Relaxed structures: P4/mmm CoPt(100) on I41md NbP(103)

5 cells of CoPt(100) on 2 of NbP(103), with [02-1] along [010]; the film is strained by +4.2% and −2.1% in the plane and −1.1% along its normal. The learned potential PET-MAD placed the film on the substrate, for up to three pairs of terminations. DFT then relaxed up to 6 Å on each side of the interface, with the rest of the substrate held and the rest of the film rigid, and the same atoms of each slab alone.

The strained slab of P4/mmm CoPt(100) alone (25 Co and 25 Pt atoms), relaxed in r2SCAN+rVV10:
50
Lattice="-6.6686 0 0 -1.6671 -7.5827 0 0 0 25.6" pbc="T T F"
Co -2.768 -6.791 7.025
Co -5.103 -5.274 7.025
Co -7.436 -3.757 7.025
Co -3.102 -2.241 7.025
Co -5.436 -0.724 7.025
Pt -4.949 -7.54 8.063
Pt -7.283 -6.024 8.063
Pt -2.948 -4.507 8.063
Pt -5.282 -2.991 8.063
Pt -0.948 -1.474 8.063
Co -2.782 -6.781 9.485
Co -5.116 -5.265 9.485
Co -7.45 -3.748 9.485
Co -3.116 -2.232 9.485
Co -5.45 -0.715 9.485
Pt -4.955 -7.535 10.799
Pt -7.289 -6.019 10.799
Pt -2.955 -4.502 10.799
Pt -5.289 -2.986 10.799
Pt -0.954 -1.469 10.799
Co -2.753 -6.797 12.14
Co -5.087 -5.281 12.14
Co -7.421 -3.764 12.14
Co -3.086 -2.247 12.14
Co -5.42 -0.731 12.14
Pt -4.92 -7.555 13.46
Pt -7.254 -6.039 13.46
Pt -2.92 -4.522 13.46
Pt -5.254 -3.006 13.46
Pt -0.919 -1.489 13.46
Co -2.753 -6.797 14.781
Co -5.087 -5.281 14.781
Co -7.421 -3.764 14.781
Co -3.086 -2.247 14.781
Co -5.42 -0.731 14.781
Pt -4.92 -7.555 16.102
Pt -7.254 -6.039 16.102
Pt -2.92 -4.522 16.102
Pt -5.254 -3.006 16.102
Pt -0.919 -1.489 16.102
Co -2.753 -6.797 17.422
Co -5.087 -5.281 17.422
Co -7.421 -3.764 17.422
Co -3.086 -2.247 17.422
Co -5.42 -0.731 17.422
Pt -4.92 -7.555 18.743
Pt -7.254 -6.039 18.743
Pt -2.92 -4.522 18.743
Pt -5.254 -3.006 18.743
Pt -0.919 -1.489 18.743

The interface (25 Co, 20 Nb, 20 P and 25 Pt atoms), relaxed in r2SCAN+rVV10:
90
Lattice="-6.6686 0 0 -1.6671 -7.5827 0 0 0 38.4" pbc="T T F"
P -4.999 -7.247 7.034
P -1.665 -7.247 7.034
Nb -6.667 -5.372 7.122
Nb -3.333 -5.372 7.122
Nb -6.667 -2.038 7.528
Nb -3.333 -2.038 7.528
P -5 -3.767 7.896
P -1.666 -3.767 7.896
Nb -6.668 -7.454 9.128
Nb -3.334 -7.454 9.128
Nb -6.668 -4.238 9.826
Nb -3.333 -4.238 9.826
P -6.67 -1.672 9.892
P -3.336 -1.672 9.892
P -5.002 -6.06 10.472
P -1.668 -6.06 10.472
Nb -5.001 -2.085 11.728
Nb -1.667 -2.085 11.728
Nb -6.669 -6.426 12.354
Nb -3.334 -6.426 12.354
P -6.669 -3.894 12.359
P -3.334 -3.894 12.359
P -6.676 -0.656 12.998
P -3.329 -0.65 12.997
Nb -5.004 -4.3 14.239
Nb -1.669 -4.299 14.238
P -6.676 -6.117 14.861
P -3.327 -6.124 14.854
Nb -5.008 -1.06 14.869
Nb -1.671 -1.06 14.919
P -6.647 -2.864 15.495
P -3.362 -2.874 15.471
Nb -4.985 -6.513 16.713
Nb -1.693 -6.538 16.716
Nb -1.692 -3.294 17.273
P -4.975 -0.685 17.344
Nb -4.961 -3.267 17.436
P -1.792 -0.764 17.526
P -6.664 -5.025 17.819
P -3.297 -5.079 17.971
Pt -2.737 -7.086 19.429
Pt -5.037 -5.434 19.519
Pt -2.967 -2.308 19.473
Pt -5.444 -1.076 19.518
Pt -7.158 -3.632 19.639
Co -7.25 -6.152 20.78
Co -2.776 -4.652 20.794
Co -3.26 -0.113 20.889
Co -5.016 -3.193 20.976
Co -0.907 -1.549 21.047
Pt -2.685 -6.858 22.16
Pt -5.05 -5.441 22.195
Pt -7.381 -3.912 22.239
Pt -3.008 -2.351 22.212
Pt -5.372 -0.863 22.194
Co -7.188 -6.178 23.536
Co -2.891 -4.641 23.532
Co -5.204 -3.139 23.524
Co -3.182 -0.097 23.533
Co -0.856 -1.603 23.557
Pt -2.7 -6.926 24.889
Pt -5.034 -5.409 24.889
Pt -7.368 -3.893 24.889
Pt -3.033 -2.376 24.889
Pt -5.367 -0.86 24.889
Co -7.201 -6.168 26.209
Co -2.866 -4.651 26.209
Co -5.2 -3.135 26.209
Co -0.866 -1.618 26.209
Co -3.2 -0.101 26.209
Pt -2.7 -6.926 27.53
Pt -5.034 -5.409 27.53
Pt -7.368 -3.893 27.53
Pt -3.033 -2.376 27.53
Pt -5.367 -0.86 27.53
Co -7.201 -6.168 28.851
Co -2.866 -4.651 28.851
Co -5.2 -3.135 28.851
Co -0.866 -1.618 28.851
Co -3.2 -0.101 28.851
Pt -2.7 -6.926 30.171
Pt -5.034 -5.409 30.171
Pt -7.368 -3.893 30.171
Pt -3.033 -2.376 30.171
Pt -5.367 -0.86 30.171
Co -7.201 -6.168 31.492
Co -2.866 -4.651 31.492
Co -5.2 -3.135 31.492
Co -0.866 -1.618 31.492
Co -3.2 -0.101 31.492

The strained slab of P4/mmm CoPt(100) alone (25 Co and 25 Pt atoms), relaxed in r2SCAN+rVV10:
50
Lattice="-6.6686 0 0 -1.6671 -7.5827 0 0 0 25.6" pbc="T T F"
Pt -2.737 -7.088 6.858
Pt -5.071 -5.571 6.858
Pt -7.405 -4.055 6.858
Pt -3.071 -2.538 6.858
Pt -5.405 -1.022 6.858
Co -7.238 -6.33 8.127
Co -2.904 -4.813 8.127
Co -5.238 -3.296 8.127
Co -0.903 -1.78 8.127
Co -3.237 -0.263 8.127
Pt -2.736 -7.088 9.492
Pt -5.07 -5.571 9.492
Pt -7.404 -4.055 9.492
Pt -3.07 -2.538 9.492
Pt -5.404 -1.022 9.492
Co -7.239 -6.329 10.839
Co -2.905 -4.812 10.839
Co -5.239 -3.296 10.839
Co -0.904 -1.779 10.839
Co -3.238 -0.263 10.839
Pt -2.74 -7.086 12.14
Pt -5.074 -5.569 12.14
Pt -7.408 -4.053 12.14
Pt -3.074 -2.536 12.14
Pt -5.407 -1.02 12.14
Co -7.241 -6.328 13.46
Co -2.907 -4.811 13.46
Co -5.241 -3.295 13.46
Co -0.906 -1.778 13.46
Co -3.24 -0.262 13.46
Pt -2.74 -7.086 14.781
Pt -5.074 -5.569 14.781
Pt -7.408 -4.053 14.781
Pt -3.074 -2.536 14.781
Pt -5.407 -1.02 14.781
Co -7.241 -6.328 16.102
Co -2.907 -4.811 16.102
Co -5.241 -3.295 16.102
Co -0.906 -1.778 16.102
Co -3.24 -0.262 16.102
Pt -2.74 -7.086 17.422
Pt -5.074 -5.569 17.422
Pt -7.408 -4.053 17.422
Pt -3.074 -2.536 17.422
Pt -5.407 -1.02 17.422
Co -7.241 -6.328 18.743
Co -2.907 -4.811 18.743
Co -5.241 -3.295 18.743
Co -0.906 -1.778 18.743
Co -3.24 -0.262 18.743
